Relaxed surfaces of Hf4CN (P-3m1)

Miller indices refer to the conventional cell with roughly a = 3.2 Å, c = 10.6 Å. A slab's termination, or an adsorbate's site, needn't be the most stable one. Unless it was free, the lattice is the bulk crystal's, which may come from another functional.

A (0001) slab (1 C, 4 Hf and 1 N atoms, net moment 1.4 μB), relaxed in r2SCAN with the first 2 atoms held:
6
Lattice="3.2548 0 0 -1.6274 2.8187 0 0 0 22.7504" pbc="T T F"
Hf 0 1.879 10.05
Hf 1.627 0.94 12.742
Hf 1.627 0.94 7.547
C 0 0 8.74
N 0 0 13.98
Hf 0 1.879 15.211

A (01-12) slab (5 C, 20 Hf and 5 N atoms, net moment 4.2 μB), relaxed in r2SCAN:
30
Lattice="3.2548 0 0 0 11.8669 0 0 0 25.3833" pbc="T T F"
Hf 1.627 10.306 7.617
Hf 0 4.45 7.703
C 0 11.809 7.695
N 1.627 5.918 7.774
Hf 1.627 1.507 7.97
Hf 0 7.455 8.076
Hf 0 11.575 10.006
Hf 1.627 5.688 10.073
C 1.627 1.32 10.19
N 0 7.274 10.24
Hf 0 2.875 10.371
Hf 1.627 8.849 10.404
Hf 1.627 1.107 12.454
Hf 0 7.079 12.471
C 0 2.678 12.692
N 1.627 8.612 12.692
Hf 1.627 4.249 12.929
Hf 0 10.144 12.913
Hf 0 2.481 15.013
Hf 1.627 8.374 14.979
N 0 9.949 15.143
C 1.627 4.036 15.194
Hf 1.627 11.535 15.31
Hf 0 5.648 15.377
Hf 0 9.768 17.307
Hf 1.627 3.849 17.413
N 1.627 11.305 17.609
Hf 0 0.906 17.68
C 0 5.414 17.688
Hf 1.627 6.917 17.767

A (01-13) slab (10 C, 40 Hf and 10 N atoms, net moment 5.2 μB), relaxed in r2SCAN:
60
Lattice="3.2548 0 0 0 26.8738 0 0 0 26.0971" pbc="T T F"
C 0 0.164 7.634
Hf 1.627 1.69 7.74
Hf 1.627 25.496 7.806
N 1.627 21.116 8.627
Hf 0 22.689 8.677
N 0 7.626 8.774
Hf 0 19.642 8.795
Hf 1.627 6.147 8.947
Hf 1.627 9.176 8.86
Hf 1.627 16.666 9.542
C 0 15.068 9.576
Hf 1.627 13.551 9.796
C 1.627 1.88 9.897
Hf 0 3.441 9.897
Hf 0 0.238 9.98
N 0 22.863 10.831
Hf 1.627 24.459 10.752
Hf 0 10.929 10.882
Hf 1.627 21.261 10.933
N 1.627 9.361 10.979
Hf 0 7.765 11.083
Hf 0 18.479 11.657
C 1.627 16.91 11.751
Hf 0 15.297 11.885
Hf 1.627 5.19 12.041
C 0 3.596 12.145
Hf 1.627 1.995 12.182
Hf 1.627 12.758 12.884
N 0 11.153 13.049
N 1.627 24.59 13.049
Hf 0 26.139 13.025
Hf 0 23.041 13.072
Hf 1.627 9.549 13.213
Hf 1.627 20.312 13.915
C 0 18.71 13.952
Hf 1.627 17.116 14.056
Hf 0 7.009 14.212
C 1.627 5.397 14.346
Hf 0 3.827 14.44
Hf 0 14.541 15.014
N 1.627 12.945 15.118
Hf 1.627 1.045 15.165
Hf 0 11.377 15.215
Hf 1.627 24.721 15.345
N 0 26.317 15.266
Hf 0 22.068 16.117
Hf 0 18.865 16.2
C 1.627 20.426 16.2
Hf 1.627 8.755 16.301
C 0 7.238 16.521
Hf 1.627 5.64 16.555
Hf 1.627 16.159 17.15
Hf 1.627 13.131 17.237
Hf 0 2.664 17.302
N 0 14.68 17.323
Hf 0 26.491 17.42
N 1.627 1.19 17.471
Hf 1.627 23.684 18.292
Hf 1.627 20.616 18.358
C 0 22.142 18.463

A (01-14) slab (6 C, 24 Hf and 6 N atoms, net moment 1.5 μB), relaxed in r2SCAN:
36
Lattice="3.2548 0 0 0 15.3677 0 0 0 25.1706" pbc="T T F"
Hf 1.627 1.473 7.562
Hf 1.627 9.316 7.726
C 0 15.327 7.727
N 0 7.771 7.845
Hf 1.627 6.325 8.216
Hf 1.627 13.823 8.158
Hf 0 3.623 9.404
Hf 0 11.349 9.516
C 1.627 2.073 9.644
N 1.627 9.789 9.809
Hf 0 0.452 10.031
Hf 0 8.235 10.11
Hf 1.627 5.694 11.31
Hf 1.627 13.39 11.303
C 0 4.13 11.604
N 0 11.844 11.663
Hf 1.627 2.566 11.895
Hf 1.627 10.282 11.973
Hf 0 0.058 13.197
Hf 0 7.774 13.275
N 1.627 13.864 13.508
C 1.627 6.21 13.567
Hf 0 4.646 13.86
Hf 0 12.318 13.867
Hf 1.627 2.105 15.061
Hf 1.627 9.888 15.139
N 0 0.551 15.362
C 0 8.267 15.527
Hf 1.627 14.358 15.654
Hf 1.627 6.717 15.767
Hf 0 4.015 16.954
Hf 0 11.884 17.013
N 1.627 2.569 17.325
Hf 0 1.024 17.445
C 1.627 10.38 17.444
Hf 0 8.867 17.609
